Relaxed structures: I-4 ZnIn2Te4(100) on Fd-3m ZnGa2O4(100)

1 cell of ZnIn2Te4(100) on 2 of ZnGa2O4(100), with [010] along [011]; the film is strained by −4.4% and −5.0% in the plane and +4.7% along its normal. The learned potential PET-MAD placed the film on the substrate, for up to three pairs of terminations. DFT then relaxed up to 6 Å on each side of the interface, with the rest of the substrate held and the rest of the film rigid, and the same atoms of each slab alone.

The interface (36 Ga, 16 In, 72 O, 32 Te and 26 Zn atoms), relaxed in r2SCAN+rVV10:
182
Lattice="5.8848 0 0 0 11.7696 0 0 0 60.48" pbc="T T F"
O 1.43 2.676 7.62
O 4.224 3.878 7.639
O 1.43 8.561 7.62
O 4.224 9.763 7.639
Ga 5.842 3.439 7.982
Ga 5.842 9.323 7.982
Zn 2.922 2.997 8.675
Zn 2.922 8.882 8.675
O 0.058 4.543 9.728
O 0.058 10.428 9.728
O 5.827 1.24 9.777
O 5.827 7.125 9.777
O 2.95 1.308 9.901
Ga 4.431 5.833 9.926
O 2.95 7.192 9.901
Ga 4.431 11.718 9.926
Ga 1.42 0.058 9.98
O 2.896 4.616 9.983
Ga 1.42 5.943 9.98
O 2.896 10.501 9.983
Zn 0.006 2.873 10.906
Zn 0.006 8.758 10.906
O 1.605 0.027 11.913
Ga 2.963 1.48 11.938
O 1.605 5.912 11.913
O 4.273 5.873 11.885
Ga 2.963 7.365 11.938
O 4.273 11.758 11.885
O 1.61 2.937 12.035
O 4.279 2.945 12.032
Ga 2.927 4.418 11.956
O 1.61 8.822 12.035
O 4.279 8.83 12.032
Ga 2.927 10.302 11.956
Zn 5.872 0.001 13.021
Zn 5.872 5.886 13.021
O 2.942 1.605 13.933
O 2.942 4.279 13.933
O 2.942 7.49 13.933
O 2.942 10.164 13.933
Ga 1.471 2.942 14.028
Ga 4.414 2.942 14.028
Ga 1.471 8.827 14.028
Ga 4.414 8.827 14.028
O 0 1.605 14.123
O 0 4.279 14.123
O 0 7.49 14.123
O 0 10.164 14.123
Zn 2.942 0 15.068
Zn 2.942 5.885 15.068
O 1.337 2.942 16.014
O 4.548 2.942 16.014
O 1.337 8.827 16.014
O 4.548 8.827 16.014
Ga 0 1.471 16.108
Ga 0 4.414 16.108
Ga 0 7.356 16.108
Ga 0 10.298 16.108
O 1.337 0 16.203
O 4.548 0 16.203
O 1.337 5.885 16.203
O 4.548 5.885 16.203
Zn 2.942 2.942 17.149
Zn 2.942 8.827 17.149
O 0 1.337 18.094
O 0 4.548 18.094
O 0 7.222 18.094
O 0 10.433 18.094
Ga 1.471 0 18.189
Ga 4.414 0 18.189
Ga 1.471 5.885 18.189
Ga 4.414 5.885 18.189
O 2.942 1.337 18.284
O 2.942 4.548 18.284
O 2.942 7.222 18.284
O 2.942 10.433 18.284
Zn 0 2.942 19.229
Zn 0 8.827 19.229
O 1.605 0 20.175
O 4.279 0 20.175
O 1.605 5.885 20.175
O 4.279 5.885 20.175
Ga 2.942 1.471 20.27
Ga 2.942 4.414 20.27
Ga 2.942 7.356 20.27
Ga 2.942 10.298 20.27
O 1.605 2.942 20.365
O 4.279 2.942 20.365
O 1.605 8.827 20.365
O 4.279 8.827 20.365
Zn 0 5.81 21.304
Zn 0.001 11.729 21.294
O 2.947 1.612 22.23
O 2.94 4.279 22.249
O 2.934 7.502 22.249
O 0.025 1.604 22.349
Ga 4.428 2.949 22.346
Ga 4.426 8.836 22.335
O 2.945 10.153 22.268
Ga 1.468 2.952 22.355
O 5.878 7.443 22.405
Ga 1.459 8.839 22.352
O 0.013 10.143 22.463
O 5.883 4.293 22.552
Zn 2.917 5.883 23.295
Zn 3.015 0.021 23.376
Ga 0.01 1.379 24.269
O 1.338 2.828 24.316
O 4.535 2.829 24.288
Ga 5.858 7.238 24.313
O 4.574 8.74 24.312
O 1.27 8.761 24.341
O 4.649 11.768 24.418
Ga 5.833 10.284 24.53
O 1.43 0.029 24.61
Ga 5.883 4.31 24.693
O 1.343 5.897 24.65
O 4.434 5.916 24.68
Zn 2.947 8.81 25.361
Zn 2.973 2.717 25.476
Ga 2.909 5.889 26.058
Ga 2.003 11.678 26.481
O 2.777 4.238 26.614
O 3.007 10.172 26.673
O 2.85 7.493 26.815
O 2.862 1.438 27.017
Te 5.649 3.6 27.237
Te 5.78 10.482 27.262
Zn 2.054 3.267 28.307
In 4.552 1.006 28.388
In 2.348 8.948 28.365
Te 3.559 4.866 29.826
Te 0.331 7.563 29.826
Te 0.776 1.586 30.216
Te 3.297 10.794 30.238
Zn 4.986 9.233 31.547
In 4.999 3.288 31.637
In 1.994 6.245 31.641
Te 0.646 10.806 32.992
Te 3.199 1.768 33.139
Te 3.725 7.652 33.315
Te 0.404 4.919 33.451
In 4.939 0.397 34.834
Zn 1.993 3.359 34.841
In 1.99 9.21 34.837
Te 3.589 4.922 36.214
Te 0.256 7.653 36.361
Te 0.783 1.768 36.536
Te 3.346 10.803 36.673
In 4.933 3.325 38.059
In 1.996 6.282 38.056
Zn 4.935 9.244 38.063
Te 0.646 10.806 39.436
Te 3.199 1.768 39.583
Te 3.725 7.652 39.758
Te 0.404 4.919 39.895
In 4.939 0.397 41.278
Zn 1.993 3.359 41.285
In 1.99 9.21 41.281
Te 3.589 4.922 42.658
Te 0.256 7.653 42.805
Te 0.783 1.768 42.98
Te 3.346 10.803 43.117
In 4.933 3.325 44.503
In 1.996 6.282 44.499
Zn 4.935 9.244 44.507
Te 0.646 10.806 45.88
Te 3.199 1.768 46.027
Te 3.725 7.652 46.202
Te 0.404 4.919 46.339
In 4.93 0.39 47.701
Zn 1.996 3.339 47.735
In 1.973 9.203 47.724
Te 3.414 5.058 49.138
Te 0.359 7.527 49.247
Te 0.795 1.705 49.441
Te 3.337 10.828 49.553
In 5.316 3.791 50.606
Zn 4.561 8.833 50.671
In 2.02 6.409 51.296
Te 3.557 8.041 52.819
Te 0.599 4.617 52.872

The strained slab of I-4 ZnIn2Te4(100) alone (16 In, 32 Te and 8 Zn atoms), relaxed in r2SCAN+rVV10:
56
Lattice="5.8848 0 0 0 11.7696 0 0 0 40.32" pbc="T T F"
Te 3.346 2.175 7.007
Te 0.42 10.484 6.95
In 4.897 0.53 8.494
Zn 2.325 2.939 9.16
In 1.61 9.693 9.216
Te 3.569 4.94 10.265
Te 0.238 7.607 10.392
Te 0.65 1.629 10.582
Te 3.514 10.947 10.676
In 4.934 3.321 12.101
In 1.984 6.279 12.121
Zn 4.906 9.229 12.102
Te 0.627 10.811 13.485
Te 3.179 1.772 13.632
Te 3.706 7.657 13.808
Te 0.385 4.923 13.944
In 4.92 0.402 15.327
Zn 1.974 3.364 15.334
In 1.971 9.214 15.331
Te 3.57 4.926 16.707
Te 0.237 7.657 16.854
Te 0.764 1.772 17.03
Te 3.327 10.808 17.166
In 1.977 6.286 18.549
In 4.913 3.33 18.552
Zn 4.916 9.249 18.556
Te 0.627 10.811 19.929
Te 3.179 1.772 20.076
Te 3.706 7.657 20.251
Te 0.385 4.923 20.388
In 4.92 0.402 21.771
Zn 1.974 3.364 21.778
In 1.971 9.214 21.774
Te 3.57 4.926 23.151
Te 0.237 7.657 23.298
Te 0.764 1.772 23.473
Te 3.327 10.808 23.61
In 4.913 3.33 24.996
In 1.977 6.286 24.992
Zn 4.916 9.249 25
Te 0.627 10.811 26.373
Te 3.179 1.772 26.52
Te 3.706 7.657 26.695
Te 0.385 4.923 26.832
In 4.911 0.395 28.194
Zn 1.977 3.344 28.228
In 1.954 9.207 28.217
Te 3.395 5.062 29.631
Te 0.34 7.531 29.74
Te 0.776 1.71 29.934
Te 3.318 10.832 30.046
In 5.297 3.795 31.099
Zn 4.542 8.837 31.164
In 2 6.413 31.789
Te 3.538 8.045 33.312
Te 0.58 4.622 33.365

The interface (36 Ga, 16 In, 72 O, 32 Te and 26 Zn atoms), relaxed in r2SCAN+rVV10:
182
Lattice="5.8848 0 0 0 11.7696 0 0 0 60.48" pbc="T T F"
O 1.332 3.342 7.369
O 1.332 9.227 7.369
Ga 5.814 4.226 7.84
O 4.409 5.254 7.757
Ga 5.814 10.111 7.84
O 4.409 11.139 7.757
Zn 2.412 2.984 8.836
Zn 2.412 8.868 8.836
Ga 4.343 5.882 9.557
Ga 4.343 11.767 9.557
O 5.83 1.241 9.686
O 5.83 7.126 9.686
O 2.846 1.336 9.775
O 0.041 4.487 9.773
O 2.846 7.221 9.775
O 0.041 10.371 9.773
O 2.821 4.586 9.912
O 2.821 10.471 9.912
Ga 1.335 0.024 10.002
Ga 1.335 5.909 10.002
Zn 5.871 2.815 10.839
Zn 5.871 8.7 10.839
O 4.246 0.009 11.718
O 4.246 5.894 11.718
O 1.597 0.03 11.88
Ga 2.969 1.47 11.87
Ga 2.954 4.426 11.87
O 1.597 5.915 11.88
Ga 2.969 7.355 11.87
Ga 2.954 10.311 11.87
O 1.618 2.926 11.954
O 4.271 2.94 11.954
O 1.618 8.811 11.954
O 4.271 8.825 11.954
Zn 5.804 0 12.915
Zn 5.804 5.884 12.915
O 2.942 1.605 13.849
O 2.942 4.279 13.849
O 2.942 7.49 13.849
O 2.942 10.164 13.849
Ga 1.471 2.942 13.944
Ga 4.414 2.942 13.944
Ga 1.471 8.827 13.944
Ga 4.414 8.827 13.944
O 0 1.605 14.039
O 0 4.279 14.039
O 0 7.49 14.039
O 0 10.164 14.039
Zn 2.942 0 14.984
Zn 2.942 5.885 14.984
O 1.337 2.942 15.93
O 4.548 2.942 15.93
O 1.337 8.827 15.93
O 4.548 8.827 15.93
Ga 0 1.471 16.025
Ga 0 4.414 16.025
Ga 0 7.356 16.025
Ga 0 10.298 16.025
O 1.337 0 16.12
O 4.548 0 16.12
O 1.337 5.885 16.12
O 4.548 5.885 16.12
Zn 2.942 2.942 17.065
Zn 2.942 8.827 17.065
O 0 1.337 18.01
O 0 4.548 18.01
O 0 7.222 18.01
O 0 10.433 18.01
Ga 1.471 0 18.105
Ga 4.414 0 18.105
Ga 1.471 5.885 18.105
Ga 4.414 5.885 18.105
O 2.942 1.337 18.2
O 2.942 4.548 18.2
O 2.942 7.222 18.2
O 2.942 10.433 18.2
Zn 0 2.942 19.146
Zn 0 8.827 19.146
O 1.605 0 20.091
O 4.279 0 20.091
O 1.605 5.885 20.091
O 4.279 5.885 20.091
Ga 2.942 1.471 20.186
Ga 2.942 4.414 20.186
Ga 2.942 7.356 20.186
Ga 2.942 10.298 20.186
O 1.605 2.942 20.281
O 4.279 2.942 20.281
O 1.605 8.827 20.281
O 4.279 8.827 20.281
Zn 0.001 5.85 21.239
Zn 0.002 11.675 21.219
O 2.955 1.623 22.146
O 5.855 1.6 22.225
Ga 1.456 2.954 22.227
Ga 4.409 2.975 22.239
O 2.935 4.28 22.175
O 2.946 7.495 22.186
O 2.95 10.144 22.166
O 0.008 7.488 22.325
Ga 1.474 8.831 22.312
Ga 4.425 8.832 22.277
O 5.88 4.252 22.393
O 0.013 10.13 22.44
Zn 3.076 11.763 23.215
Zn 3.009 5.875 23.332
Ga 5.858 1.347 24.097
O 1.299 2.805 24.159
Ga 5.835 7.257 24.249
O 1.438 0.07 24.334
O 4.533 2.855 24.291
O 4.518 8.746 24.3
O 1.311 8.75 24.349
O 4.629 5.815 24.388
O 4.631 11.755 24.369
Ga 5.843 4.337 24.495
O 1.374 5.933 24.468
Ga 5.82 10.259 24.583
Zn 2.869 2.65 25.252
Zn 2.928 8.251 25.454
Ga 1.896 11.74 26.138
O 0.553 4.13 26.291
Ga 1.434 5.659 26.398
O 0.322 10.805 26.428
O 2.677 1.531 26.759
O 2.923 6.589 26.777
Te 5.743 7.541 27.28
Te 3.383 10.083 27.313
In 0.832 9.843 28.428
Zn 3.507 1.126 28.472
In 3.514 6.846 28.8
Te 2.004 2.582 30.042
Te 5.277 5.121 30.15
Te 4.984 11.359 30.05
Te 2.233 8.423 30.65
In 0.734 0.889 31.896
In 3.642 3.813 31.929
Zn 0.67 6.735 31.856
Te 4.979 8.327 33.271
Te 2.427 11.058 33.418
Te 1.9 5.173 33.593
Te 5.221 2.439 33.73
Zn 3.633 0.88 35.12
In 3.635 6.73 35.117
In 0.687 9.687 35.113
Te 2.037 2.442 36.493
Te 5.369 5.173 36.64
Te 4.842 11.058 36.815
Te 2.279 8.324 36.952
In 0.693 0.846 38.338
In 3.629 3.803 38.335
Zn 0.69 6.765 38.342
Te 4.979 8.327 39.715
Te 2.427 11.058 39.862
Te 1.9 5.173 40.037
Te 5.221 2.439 40.174
Zn 3.633 0.88 41.564
In 3.635 6.73 41.56
In 0.687 9.687 41.556
Te 2.037 2.442 42.937
Te 5.369 5.173 43.084
Te 4.842 11.058 43.259
Te 2.279 8.324 43.396
In 0.693 0.846 44.782
In 3.629 3.803 44.778
Zn 0.69 6.765 44.786
Te 4.979 8.327 46.159
Te 2.427 11.058 46.306
Te 1.9 5.173 46.481
Te 5.221 2.439 46.618
Zn 3.629 0.86 48.014
In 3.652 6.723 48.003
In 0.695 9.68 47.98
Te 2.211 2.578 49.416
Te 5.266 5.047 49.526
Te 4.83 10.996 49.72
Te 2.288 8.349 49.832
In 0.309 1.311 50.885
Zn 1.064 6.353 50.95
In 3.606 3.929 51.575
Te 2.068 5.561 53.098
Te 5.027 2.138 53.151
